Relaxed point defects in BTe (P63/mmc)

Each is one defect in a periodic cell, named by the atoms that it adds and removes. Nearby atoms may have rearranged, and its site needn't be the most stable one. Unless it was free, the lattice is the bulk crystal's, which may come from another functional.

One interstitial H atom (B36HTe36, charge +1), relaxed in r2SCAN+rVV10:
73
Lattice="10.6399 0 0 5.32 9.2144 0 0 0 15.2686" pbc="T T T"
Te 1.855 0.997 1.838
Te 8.82 0.999 1.827
Te 10.656 4.192 1.833
Te 5.34 1.043 1.913
Te 3.569 4.108 1.902
Te 7.106 4.112 1.902
Te 5.342 7.174 1.903
Te 8.889 7.183 1.905
Te 12.434 7.182 1.911
B 10.656 2.064 2.498
B 3.564 2.074 2.965
B 7.111 2.076 2.965
B 5.334 5.13 2.964
B 8.868 5.129 2.963
B 12.444 5.128 2.964
B 7.101 8.191 2.964
B 10.658 8.206 2.965
B 14.218 8.195 2.963
H 10.577 2.064 3.816
B 3.564 2.073 4.67
B 7.113 2.075 4.671
B 5.335 5.13 4.67
B 8.871 5.128 4.669
B 12.441 5.127 4.669
B 7.099 8.192 4.669
B 10.659 8.204 4.671
B 14.22 8.196 4.669
B 10.654 2.065 5.134
Te 5.342 1.043 5.72
Te 3.565 4.111 5.73
Te 7.11 4.115 5.73
Te 5.341 7.174 5.733
Te 8.884 7.182 5.725
Te 12.44 7.183 5.72
Te 1.851 0.997 5.795
Te 8.822 0.998 5.811
Te 10.655 4.19 5.807
Te 3.525 2.035 9.55
Te 5.3 5.107 9.547
Te 8.844 5.107 9.547
Te 12.393 5.106 9.549
Te 7.071 8.174 9.548
Te 10.62 8.176 9.548
Te 14.166 8.175 9.548
Te 7.071 2.035 9.55
Te 10.619 2.034 9.554
B 1.756 1.01 10.596
B 5.301 1.011 10.595
B 8.846 1.01 10.596
B 3.529 4.084 10.596
B 7.074 4.084 10.596
B 10.62 4.086 10.596
B 5.301 7.154 10.598
B 8.848 7.155 10.597
B 12.395 7.155 10.597
B 1.757 1.011 12.305
B 5.301 1.011 12.304
B 8.847 1.012 12.305
B 3.529 4.083 12.305
B 7.074 4.082 12.305
B 10.621 4.085 12.305
B 5.301 7.153 12.306
B 8.85 7.156 12.306
B 12.394 7.154 12.305
Te 3.527 2.033 13.353
Te 7.071 2.033 13.352
Te 10.62 2.034 13.351
Te 5.299 5.104 13.354
Te 8.844 5.105 13.351
Te 12.393 5.105 13.352
Te 7.073 8.176 13.352
Te 10.62 8.178 13.356
Te 14.164 8.176 13.35

One interstitial H atom (B36HTe36, charge -1), loosely relaxed in r2SCAN+rVV10:
73
Lattice="10.6399 0 0 5.32 9.2144 0 0 0 15.2686" pbc="T T T"
Te 1.785 1.038 1.905
Te 5.333 1.037 1.908
Te 8.882 1.037 1.911
Te 3.561 4.112 1.905
Te 7.105 4.11 1.906
Te 10.654 4.108 1.91
Te 5.331 7.177 1.907
Te 8.88 7.179 1.91
Te 12.427 7.18 1.905
B 3.558 2.062 2.958
B 7.107 2.061 2.962
B 10.652 2.061 2.969
B 5.332 5.132 2.964
B 8.878 5.13 2.962
B 12.427 5.132 2.96
B 7.104 8.204 2.96
B 10.653 8.203 2.961
B 14.199 8.2 2.961
B 3.559 2.059 4.666
B 7.106 2.059 4.67
B 10.65 2.061 4.678
B 5.334 5.13 4.671
B 8.88 5.132 4.67
B 12.424 5.132 4.667
B 7.107 8.206 4.667
B 10.652 8.203 4.669
B 14.196 8.203 4.667
Te 1.788 1.039 5.726
Te 5.332 1.037 5.723
Te 8.875 1.031 5.727
Te 3.559 4.108 5.72
Te 7.108 4.108 5.724
Te 10.654 4.115 5.728
Te 5.333 7.182 5.719
Te 8.879 7.181 5.723
Te 12.425 7.179 5.722
Te 10.485 2.108 9.344
Te 7.051 2.044 9.51
Te 5.268 5.141 9.544
Te 8.828 5.129 9.521
Te 12.366 5.111 9.528
Te 10.571 8.206 9.532
Te 14.133 8.193 9.533
Te 3.506 2.06 9.582
Te 7.018 8.232 9.573
B 8.832 1.057 10.508
B 10.583 4.058 10.509
B 5.302 1.076 10.564
B 3.499 4.106 10.599
B 7.058 4.099 10.556
B 8.783 7.121 10.556
B 5.27 7.193 10.594
B 12.35 7.173 10.557
B 2.38 0.666 10.945
H 3.385 0.108 11.299
B 8.84 1.022 12.217
B 10.6 4.077 12.219
B 5.281 1.045 12.281
B 3.501 4.111 12.305
B 7.048 4.097 12.266
B 5.268 7.175 12.3
B 8.806 7.153 12.274
B 12.356 7.175 12.265
B 1.776 1.007 12.452
Te 7.086 2.049 13.312
Te 10.594 2.046 13.282
Te 5.279 5.126 13.337
Te 8.832 5.092 13.301
Te 12.348 5.127 13.311
Te 10.587 8.192 13.313
Te 14.126 8.198 13.312
Te 3.559 2.098 13.432
Te 7.042 8.13 13.424

One interstitial H atom (B36HTe36, atomic moments summing to 0.7 μB), loosely relaxed in r2SCAN+rVV10:
73
Lattice="10.6399 0 0 5.32 9.2144 0 0 0 15.2686" pbc="T T T"
Te 1.795 1.047 1.911
Te 5.344 1.046 1.906
Te 8.887 1.047 1.907
Te 3.568 4.122 1.907
Te 7.115 4.119 1.909
Te 10.661 4.12 1.909
Te 5.339 7.19 1.909
Te 8.891 7.189 1.906
Te 12.433 7.19 1.907
B 3.568 2.07 2.953
B 7.113 2.069 2.958
B 10.658 2.07 2.956
B 5.34 5.141 2.958
B 8.886 5.14 2.959
B 12.433 5.141 2.958
B 7.113 8.21 2.955
B 10.659 8.212 2.959
B 14.204 8.211 2.957
B 3.564 2.069 4.661
B 7.112 2.069 4.667
B 10.66 2.068 4.665
B 5.339 5.141 4.666
B 8.885 5.14 4.668
B 12.432 5.14 4.666
B 7.111 8.214 4.663
B 10.659 8.212 4.667
B 14.205 8.211 4.665
Te 1.795 1.048 5.717
Te 5.339 1.049 5.713
Te 8.889 1.045 5.713
Te 3.568 4.118 5.713
Te 7.113 4.119 5.715
Te 10.662 4.118 5.715
Te 5.342 7.191 5.715
Te 8.885 7.192 5.713
Te 12.435 7.189 5.715
Te 10.463 2.112 9.385
Te 3.512 2.083 9.542
Te 7.076 2.052 9.498
Te 5.268 5.131 9.539
Te 8.814 5.125 9.511
Te 12.358 5.113 9.525
Te 10.578 8.202 9.517
Te 14.135 8.179 9.527
Te 7.024 8.204 9.556
B 10.576 4.061 10.538
B 5.298 1.036 10.57
B 8.857 1.007 10.561
B 3.494 4.101 10.601
B 7.053 4.085 10.566
B 8.798 7.122 10.56
B 5.267 7.17 10.603
B 12.348 7.165 10.566
B 2.365 0.661 10.921
H 3.382 0.111 11.281
B 10.575 4.072 12.243
B 5.257 1.024 12.281
B 8.817 1.006 12.262
B 3.486 4.1 12.304
B 7.036 4.084 12.271
B 8.798 7.147 12.276
B 5.257 7.161 12.306
B 12.346 7.159 12.271
B 1.753 1 12.432
Te 7.055 2.039 13.317
Te 10.582 2.039 13.304
Te 5.267 5.113 13.345
Te 8.816 5.098 13.323
Te 12.336 5.115 13.322
Te 10.58 8.184 13.324
Te 14.118 8.186 13.333
Te 3.538 2.088 13.42
Te 7.035 8.127 13.415
